Relaxed point defects in Zn3AlBeS4As (P21)

Each is one defect in a periodic cell, named by the atoms that it adds and removes. Nearby atoms may have rearranged, and its site needn't be the most stable one. Unless it was free, the lattice is the bulk crystal's, which may come from another functional.

P in place of one S atom (Al8As8Be8PS31Zn24, charge -1), relaxed in r2SCAN:
80
Lattice="7.8598 -6.2041 6.1654 7.8598 6.2041 6.1654 -4.2557 0 12.2932" pbc="T T T"
S 1.423 -0.718 1.477
Al 2.789 -0.086 3.251
As 2.831 2.295 3.276
S 1.975 -0.728 5.33
Be 0.007 0.049 5.722
Be 5.723 -3.049 6.588
S 5.728 -0.915 6.611
Be 5.726 3.148 6.598
Zn 3.585 -0.005 6.95
S 3.759 -3.831 6.988
S 3.755 2.374 7
S -0.699 -0.718 7.628
S 9.28 -0.73 7.641
Zn 9.243 -3.13 7.725
Zn 9.233 3.105 7.729
S 6.999 -3.801 8.097
S 7.015 2.398 8.098
Zn 7.117 -6.148 8.213
Zn 7.116 0.049 8.211
Al 2.964 -3.186 9.065
As 2.887 -0.805 9.072
Al 2.948 3 9.08
Al 0.635 -0.075 9.419
Al 10.627 -0.092 9.42
As 0.687 2.306 9.398
As 10.689 2.286 9.419
Zn 6.485 -3.045 10.26
Zn 6.49 3.153 10.253
S 6.59 -0.7 10.377
S 6.593 5.503 10.374
S 4.318 -3.825 10.832
Zn 4.357 -0.003 10.769
S 4.345 2.381 10.819
S -0.17 -0.755 11.471
S 9.826 -0.731 11.499
Zn 10.003 3.097 11.539
Zn 9.992 -3.119 11.556
S 7.847 -4.023 11.863
Be -2.124 0.052 11.854
Be 7.865 0.053 11.892
S 7.864 2.188 11.866
Be 3.599 -3.056 12.745
Be 3.592 3.151 12.738
S 3.605 -0.943 12.763
S 13.589 -0.916 12.788
Zn 11.442 -0.015 13.117
Zn 1.467 0.097 13.081
P 1.659 2.377 13.112
S 7.148 -0.717 13.791
Zn 7.096 -3.106 13.872
Zn 7.12 3.102 13.889
S 4.913 2.411 14.247
S 4.874 -3.806 14.254
Zn 4.981 -6.151 14.364
Zn 4.963 0.066 14.351
Al 0.82 -3.201 15.204
As 0.761 -0.838 15.181
As 10.748 -0.82 15.237
Al 0.844 2.995 15.167
Al 8.5 -0.095 15.572
As 8.588 2.285 15.566
Zn 4.351 -3.042 16.415
Zn 4.327 3.139 16.4
S 4.443 -0.693 16.522
S 4.445 5.494 16.524
Zn 2.206 0.002 16.871
Zn 12.224 -0.008 16.919
S 2.174 -3.824 16.981
S 2.167 2.38 17.007
S 7.687 -0.717 17.628
Zn 7.871 3.087 17.686
Zn 7.94 -3.136 17.77
S 5.725 -4.02 17.995
Be 5.735 0.055 18.022
S 5.721 2.188 18.01
S 11.478 -0.9 18.926
Zn 9.311 -0.037 19.258
S 9.488 2.361 19.3
As 8.616 -0.813 21.394
Zn 10.086 -0.003 23.061

P in place of one S atom (Al8As8Be8PS31Zn24, charge +1), relaxed in r2SCAN:
80
Lattice="7.8598 -6.2041 6.1654 7.8598 6.2041 6.1654 -4.2557 0 12.2932" pbc="T T T"
S 1.452 -0.713 1.485
Al 2.782 -0.093 3.28
As 2.814 2.295 3.306
S 2.021 -0.773 5.359
Be 0.068 -0.033 5.894
S 5.778 -0.922 6.638
Be 5.816 3.167 6.578
Be 5.748 -3.047 6.659
Zn 3.637 -0.012 6.934
S 3.794 -3.835 7.023
S 3.907 2.362 6.951
S 9.315 -0.722 7.645
S -0.767 -0.856 7.669
Zn 9.27 3.107 7.731
Zn 9.26 -3.097 7.753
S 7.063 2.41 8.106
S 7.042 -3.8 8.207
Zn 7.154 0.067 8.221
Zn 7.149 -6.154 8.264
As 0.717 2.198 8.915
Al 3.041 3.011 8.952
Al 2.986 -3.19 9.075
As 2.93 -0.812 9.065
Al 0.643 -0.206 9.341
Al 10.662 -0.086 9.423
As 10.715 2.289 9.425
Zn 6.412 -2.977 10.32
Zn 6.512 3.188 10.252
S 6.618 -0.683 10.408
S 6.641 5.55 10.452
Zn 4.379 0.011 10.765
S 4.3 2.391 10.794
S 4.326 -3.84 10.884
S -0.146 -0.697 11.445
S 9.87 -0.698 11.506
Zn 10.057 -3.073 11.634
Zn 10.046 3.072 11.558
Be -2.117 0.044 11.862
Be 7.907 0.082 11.888
S 7.875 2.195 11.857
P 8.185 -4.106 12.546
Be 3.56 3.161 12.69
Be 3.527 -3.054 12.755
S 3.601 -0.92 12.758
S 13.641 -0.905 12.809
S 1.564 2.386 12.981
Zn 1.458 -0.002 13.067
Zn 11.495 -0.001 13.104
Zn 6.707 -2.849 13.748
S 7.123 -0.608 13.817
Zn 7.073 2.994 13.884
S 4.82 2.402 14.22
S 4.742 -3.831 14.303
Zn 4.91 0.089 14.39
Al 0.831 -3.179 15.234
As 0.779 -0.796 15.203
As 10.769 -0.826 15.218
Al 0.803 3.003 15.164
Al 8.541 -0.068 15.571
As 8.599 2.3 15.581
Zn 4.348 3.147 16.397
Zn 4.276 -3.03 16.46
S 4.451 -0.702 16.538
S 4.458 5.486 16.545
Zn 2.232 0.005 16.905
Zn 12.251 -0.035 16.917
S 2.193 2.382 16.935
S 2.159 -3.837 17.035
Zn 7.782 -3.084 17.539
S 7.71 -0.749 17.599
Zn 7.858 3.108 17.686
S 5.729 -4.02 17.983
Be 5.736 0.053 18.027
S 5.734 2.185 17.997
S 11.45 -0.916 18.914
Zn 9.316 -0.009 19.246
S 9.446 2.376 19.302
Zn 12.809 0.006 20.553
As 8.643 -0.824 21.367
Zn 10.102 -0.022 23.072

P in place of one S atom (Al8As8Be8PS31Zn24, charge +3), loosely relaxed in r2SCAN:
80
Lattice="7.8598 -6.2041 6.1654 7.8598 6.2041 6.1654 -4.2557 0 12.2932" pbc="T T T"
S 1.382 -0.727 1.423
Al 2.701 -0.086 3.155
As 2.793 2.4 3.174
S 2.003 -0.659 5.252
Be 0.036 0.101 5.693
Be 5.687 -3.112 6.585
S 5.704 -0.98 6.651
Be 5.703 3.145 6.708
Zn 3.573 0.01 6.91
S 3.732 -3.81 6.953
S 3.74 2.382 7.001
Zn 9.029 -3.075 7.595
S -0.664 -0.676 7.6
S 9.245 -0.715 7.594
Zn 9.204 3.087 7.692
S 6.939 -3.835 8.118
Zn 7.077 0.059 8.242
S 7.014 2.398 8.152
Al 2.979 -3.153 9.041
As 2.902 -0.775 9.04
Al 2.94 3.058 9.094
Al 10.582 -0.047 9.348
Al 0.666 -0.048 9.39
As 10.711 2.341 9.38
As 0.72 2.329 9.594
Zn 6.493 -3.03 10.296
Zn 6.557 3.201 10.27
S 6.605 -0.695 10.384
S 6.609 5.533 10.374
Zn 4.401 0.02 10.692
S 4.33 -3.806 10.81
S 4.364 2.405 10.813
S -0.223 -0.76 11.42
S 9.859 -0.662 11.444
Zn 10.011 3.133 11.517
Zn 10.049 -2.979 11.613
Be -2.182 0.046 11.836
S 7.946 -3.97 11.863
Be 7.882 0.085 11.869
S 7.889 2.218 11.868
Be 4.094 3.367 12.601
Be 3.675 -3.053 12.698
S 3.657 -0.914 12.708
S 13.577 -0.946 12.741
Zn 1.445 -0.551 12.936
S 1.654 -3.75 13.127
Zn 11.458 0.034 13.074
S 7.191 -0.717 13.755
Zn 7.201 -3.101 13.945
Zn 7.149 3.149 13.865
P 0.352 3.238 14.074
S 4.942 -3.793 14.197
S 4.86 2.393 14.212
Zn 5.034 -6.111 14.31
Zn 5.04 0.038 14.308
Zn 14.918 0.034 14.364
Al 0.863 -3.236 15.217
As 10.776 -0.779 15.192
As 0.796 -0.69 15.231
Al 8.535 -0.05 15.503
As 8.6 2.322 15.532
Al 0.977 1.691 15.596
Zn 4.321 -3.116 16.319
Zn 4.414 3.168 16.362
S 4.534 -0.766 16.459
S 4.468 5.483 16.45
S 2.159 -3.929 16.94
Zn 12.253 0.038 16.857
Zn 2.462 -0.146 17.117
S 2.331 2.267 17.214
S 7.707 -0.641 17.575
Zn 7.839 3.048 17.63
Zn 7.708 -2.993 17.814
S 5.626 -4.041 17.982
Be 5.752 0.063 17.992
S 5.72 2.181 17.992
S 11.479 -0.866 18.891
Zn 9.301 0.079 19.159
As 8.559 -0.897 21.22
Zn 10.105 -0.211 22.999

P in place of one S atom (Al8As8Be8PS31Zn24, charge +2, atomic moments summing to 0.6 μB), loosely relaxed in r2SCAN:
80
Lattice="7.8598 -6.2041 6.1654 7.8598 6.2041 6.1654 -4.2557 0 12.2932" pbc="T T T"
S 1.389 -0.776 1.449
Al 2.631 -0.112 3.239
As 2.715 2.292 3.319
S 1.961 -0.765 5.322
Be -0.002 0.058 5.71
Be 5.723 -3.113 6.581
S 5.715 -0.977 6.643
Be 5.706 3.131 6.673
Zn 3.577 -0.025 6.921
S 3.74 2.353 7.037
S -0.695 -0.686 7.616
S 9.25 -0.741 7.587
Zn 9.168 -3.115 7.685
Zn 9.232 3.029 7.767
S 6.994 -3.84 8.1
Zn 7.086 0.056 8.238
S 6.992 2.4 8.17
Al 2.973 -3.149 9.038
As 2.9 -0.769 9.065
Al 2.934 3.045 9.111
Al 10.675 -0.227 9.301
Al 0.656 -0.041 9.384
As 10.781 2.195 9.4
As 0.686 2.338 9.529
Zn 6.498 -3.035 10.262
Zn 6.431 3.167 10.313
S 6.571 -0.692 10.38
S 6.591 5.51 10.353
Zn 4.366 0.076 10.733
S 4.321 -3.786 10.808
S 4.229 2.443 10.931
S -0.206 -0.742 11.426
S 9.868 -0.723 11.425
Zn 10.019 3.039 11.512
Zn 10.001 -3.06 11.67
Be 7.88 0.07 11.846
S 7.878 -4.006 11.879
Be -2.148 0.062 11.874
S 7.86 2.198 11.86
Be 3.669 -3.013 12.713
S 3.65 -0.88 12.748
S 13.574 -0.947 12.692
Be 3.581 3.365 12.833
Zn 1.427 -0.536 12.999
S 1.642 -3.664 13.117
Zn 11.452 -0.006 13.062
S 11.618 2.366 13.14
P 1.391 3.224 13.642
S 7.168 -0.697 13.746
Zn 7.15 -3.073 13.915
Zn 7.094 3.138 13.859
S 4.917 -3.767 14.232
S 4.851 2.446 14.248
Zn 14.927 0.018 14.331
Zn 5.016 -6.092 14.355
Zn 5.016 0.098 14.359
Al 0.867 -3.172 15.233
As 10.765 -0.785 15.192
As 0.736 -0.671 15.264
Al 0.831 1.913 15.441
Al 8.521 -0.044 15.494
As 8.585 2.327 15.523
Zn 4.379 -3.102 16.399
Zn 4.373 3.161 16.402
S 4.493 -0.744 16.487
S 4.496 5.497 16.493
Zn 12.253 0.051 16.84
S 2.193 -3.907 16.942
Zn 2.374 -0.079 17.054
S 2.248 2.298 17.149
S 7.71 -0.618 17.564
Zn 7.809 3.075 17.617
Zn 7.902 -2.996 17.84
S 5.754 -4.019 18.031
Be 5.744 0.064 17.989
S 5.706 2.183 18.02
S 11.495 -0.752 18.884
Zn 9.334 0.203 19.106
As 8.713 -1 21.082
Zn 10.119 -0.186 22.931

P in place of one S atom (Al8As8Be8PS31Zn24, atomic moments summing to 0.6 μB), relaxed in r2SCAN:
80
Lattice="7.8598 -6.2041 6.1654 7.8598 6.2041 6.1654 -4.2557 0 12.2932" pbc="T T T"
S 1.426 -0.717 1.486
Al 2.786 -0.082 3.247
As 2.857 2.294 3.235
S 1.975 -0.715 5.319
Be 0.007 0.063 5.712
Be 5.728 -3.042 6.586
S 5.728 -0.913 6.616
Be 5.72 3.155 6.588
Zn 3.589 0 6.932
S 3.754 -3.824 6.975
S 3.749 2.382 6.981
S -0.689 -0.707 7.615
Zn 9.235 -3.099 7.729
S 9.28 -0.718 7.655
Zn 9.23 3.102 7.733
S 7.007 -3.796 8.095
S 7.005 2.407 8.094
Zn 7.114 -6.144 8.21
Zn 7.107 0.06 8.214
Al 2.935 -3.171 9.027
Al 2.947 3.029 9.042
As 2.891 -0.801 9.059
Al 0.647 -0.08 9.405
Al 10.644 -0.089 9.416
As 0.705 2.301 9.406
As 10.711 2.291 9.409
Zn 6.485 3.159 10.247
Zn 6.466 -3.045 10.255
S 6.586 -0.701 10.375
S 6.585 5.508 10.374
S 4.28 -3.811 10.811
Zn 4.365 -0.008 10.758
S 4.313 2.391 10.8
Zn 10.008 -3.109 11.518
S -0.15 -0.723 11.474
S 9.834 -0.728 11.484
Zn 10.024 3.117 11.519
S 7.887 2.184 11.833
S 7.858 -4.013 11.851
Be 7.868 0.045 11.884
Be -2.119 0.06 11.876
Be 3.591 -3.054 12.731
Be 3.655 3.212 12.68
S 3.619 -0.938 12.758
S 13.588 -0.913 12.784
S 1.622 -3.823 13.117
Zn 1.491 -0.009 13.079
Zn 11.447 -0.006 13.092
S 1.698 2.379 13.139
S 7.16 -0.755 13.776
Zn 7.05 3.118 13.787
Zn 7.088 -3.125 13.867
S 4.868 -3.817 14.245
P 4.884 2.375 14.283
Zn 4.983 -6.168 14.392
Zn 4.983 0.086 14.371
Al 0.837 -3.176 15.2
As 0.777 -0.798 15.206
As 10.746 -0.789 15.224
Al 0.857 3.016 15.21
Al 8.476 -0.116 15.553
As 8.511 2.281 15.552
Zn 4.355 -3.053 16.415
Zn 4.366 3.145 16.375
S 4.46 -0.727 16.542
S 4.458 5.517 16.556
Zn 2.251 0.002 16.901
Zn 12.228 0.018 16.908
S 2.179 -3.823 16.977
S 2.178 2.385 17.002
S 7.704 -0.729 17.641
Zn 7.884 -3.109 17.707
Zn 7.837 3.098 17.696
S 5.744 -4.016 18.018
Be 5.728 0.048 18.038
S 5.718 2.18 18.034
S 11.472 -0.88 18.911
Zn 9.323 0.002 19.246
As 8.636 -0.807 21.371
Zn 10.1 -0.004 23.067
